Relaxed surfaces of MoMg3N4 (P2/c)

Miller indices refer to the conventional cell with roughly a = 5.2 Å, b = 6.0 Å, c = 5.2 Å, beta = 109.5°. A slab's termination, or an adsorbate's site, needn't be the most stable one. Unless it was free, the lattice is the bulk crystal's, which may come from another functional.

A (10-1) slab (18 Mg, 6 Mo and 24 N atoms), relaxed in r2SCAN with the first 16 atoms held:
48
Lattice="6.1519 0 0 0 6.1747 0 0 0 25.5958" pbc="T T F"
N 2.29 5.44 11.576
Mg 0.732 0.713 11.726
Mo 3.808 1.029 11.726
N 2.34 2.23 11.744
N 5.275 2.23 11.708
Mg 0.732 3.842 11.726
Mg 3.808 3.94 11.726
N 5.325 5.44 11.876
N 3.813 0.735 13.72
Mg 5.331 2.235 13.869
Mg 2.255 2.332 13.869
N 0.646 3.945 13.852
N 3.863 3.945 13.887
Mo 5.331 5.146 13.869
Mg 2.255 5.462 13.869
N 0.696 0.735 14.019
N 2.132 2.111 7.291
N 5.575 5.562 7.283
Mg 3.779 0.749 7.435
N 5.403 2.283 7.409
Mg 3.906 3.85 7.361
Mg 0.792 3.908 7.378
Mo 0.564 0.956 7.613
N 2.353 5.386 7.616
N 0.698 0.818 9.479
Mg 2.277 2.234 9.534
N 3.794 3.893 9.545
Mo 2.369 5.11 9.53
Mg 5.327 2.397 9.594
N 0.838 3.963 9.594
Mg 5.379 5.447 9.612
N 3.766 0.705 9.72
N 5.372 5.47 15.875
Mg 3.759 0.728 15.984
N 2.148 2.212 16.002
Mg 3.811 3.778 16.002
Mo 0.617 1.064 16.066
N 5.345 2.282 16.051
Mg 0.709 3.941 16.061
N 2.288 5.357 16.117
N 0.633 0.789 17.98
Mo 2.422 5.218 17.983
Mg 2.194 2.266 18.218
Mg 5.232 2.325 18.235
N 3.735 3.891 18.187
Mg 5.359 5.426 18.161
N 3.563 0.612 18.313
N 0.855 4.063 18.305

A (10-1) slab (18 Mg, 6 Mo and 24 N atoms), relaxed in r2SCAN with the first 30 atoms held:
48
Lattice="6.1519 0 0 0 6.1747 0 0 0 29.283" pbc="T T F"
Mg 2.285 2.235 11.427
Mg 5.36 2.332 11.427
N 0.817 3.945 11.444
N 3.752 3.945 11.409
Mo 2.285 5.146 11.427
Mg 5.36 5.462 11.427
N 3.802 0.735 11.576
N 2.29 5.44 13.42
Mg 0.732 0.713 13.57
Mo 3.808 1.029 13.57
N 2.34 2.23 13.588
N 5.275 2.23 13.552
Mg 0.732 3.842 13.57
Mg 3.808 3.94 13.57
N 5.325 5.44 13.72
N 3.813 0.735 15.563
Mg 5.331 2.235 15.713
Mg 2.255 2.332 15.713
N 0.646 3.945 15.695
N 3.863 3.945 15.731
Mo 5.331 5.146 15.713
Mg 2.255 5.462 15.713
N 0.696 0.735 15.863
N 5.336 5.44 17.707
N 2.169 2.23 17.838
Mg 3.778 0.713 17.856
Mo 0.702 1.029 17.856
N 5.386 2.23 17.874
Mg 3.778 3.842 17.856
Mg 0.702 3.94 17.856
N 5.573 5.564 9.145
N 2.151 2.13 9.158
Mg 0.784 3.904 9.228
Mg 3.781 0.74 9.296
N 5.427 2.265 9.266
Mg 3.852 3.831 9.251
Mo 0.596 0.937 9.458
N 2.314 5.415 9.473
N 0.731 0.791 11.343
N 2.255 5.384 17.94
N 0.673 0.76 19.81
Mo 2.39 5.237 19.825
Mg 5.286 2.343 20.032
N 3.711 3.909 20.017
Mg 5.357 5.434 19.987
N 3.565 0.611 20.138
Mg 2.203 2.271 20.055
N 0.835 4.045 20.125

A (121) slab (30 Mg, 10 Mo and 40 N atoms), relaxed in r2SCAN with the first 16 atoms held:
80
Lattice="8.5731 0 0 -0.0429 8.7161 0 0 0 23.6589" pbc="T T F"
Mo 5.374 6.391 11.648
N 3.27 2.205 11.719
N 0.97 0.024 11.79
N 7.522 2.105 11.819
Mg 1.109 2.158 11.773
Mg 5.396 2.228 11.841
Mg 7.528 4.382 11.817
N 5.402 4.505 11.84
N 7.368 6.613 11.842
Mg 3.22 8.711 11.788
N 5.514 8.713 11.817
N 1.081 4.405 11.94
Mg 3.242 4.452 11.886
Mg 1.088 6.615 11.871
N 3.381 6.586 11.869
Mo 7.55 0.219 12.011
N 0.792 4.302 7.316
Mg 1.176 6.467 7.344
Mg 1.042 2.214 7.436
N 5.552 4.175 7.375
Mg 3.315 4.399 7.399
N 7.436 6.43 7.435
N 3.236 6.493 7.393
Mg 5.268 6.588 7.416
N 5.398 0.184 7.47
N 7.4 2.18 7.471
Mg 3.224 8.662 7.49
Mg 7.472 8.665 7.541
N 1.063 0.025 7.616
Mo 5.541 2.067 7.744
N 3.333 2.212 7.663
Mo 7.523 4.58 7.684
Mg 3.238 6.513 9.546
Mo 1.09 8.486 9.492
N 1.177 2.244 9.631
N 5.415 2.192 9.595
Mg 5.367 4.367 9.625
N 7.521 4.407 9.561
N 1.09 6.639 9.649
Mg 5.393 0.014 9.72
N 7.689 0.023 9.72
N 3.079 0.083 9.674
Mg 7.614 2.16 9.679
Mo 3.023 2.385 9.666
N 3.229 4.264 9.653
Mg 1.068 4.475 9.74
Mg 7.491 6.617 9.714
N 5.356 6.575 9.767
N 7.568 0.035 13.892
Mg 3.283 2.135 13.919
N 5.235 6.587 13.939
Mg 7.531 6.596 13.939
Mg 5.39 8.709 13.945
Mg 7.557 2.243 14.034
N 1.122 2.346 14.006
Mo 1.328 4.225 13.993
N 3.174 4.366 14.028
Mg 5.31 4.45 13.98
N 1.272 6.527 13.985
N 3.218 8.687 14.01
Mg 1.113 0.097 14.113
N 5.403 2.203 14.098
N 7.509 4.418 14.064
Mo 3.218 6.84 14.167
Mo 7.383 4.543 15.915
Mo 5.401 2.031 15.975
N 1.018 4.398 15.995
N 3.288 6.585 16.043
Mg 5.409 6.662 16.118
Mg 7.656 0.022 16.243
N 5.488 0.18 16.224
Mg 3.309 4.396 16.223
N 5.524 4.43 16.188
N 7.526 6.426 16.189
Mg 1.084 6.664 16.169
N 1.115 0.117 16.266
Mg 3.175 0.143 16.315
Mg 1.036 2.211 16.26
N 3.559 2.308 16.343
N 7.372 2.435 16.284
